Relaxed structures from a DFT study of Ti5Si4 (P41212)

They can include metastable forms and reference structures, such as a clean host or a free molecule. Learned potentials proposed many of the starting structures, and made any amorphous part.

A crystal (Ti5Si4), relaxed in rev-vdW-DF2:
{"group": "P4_12_12", "cell": {"a": 6.687, "c": 12.147}, "sites": [["Si", "8b", 0.0434, 0.3017, 0.8137], ["Si", "8b", 0.1421, 0.7947, 0.922], ["Ti", "4a", 0.1705, 0.1705, 0], ["Ti", "8b", 0.0026, 0.3446, 0.2185], ["Ti", "8b", 0.0044, 0.8504, 0.1219]]}
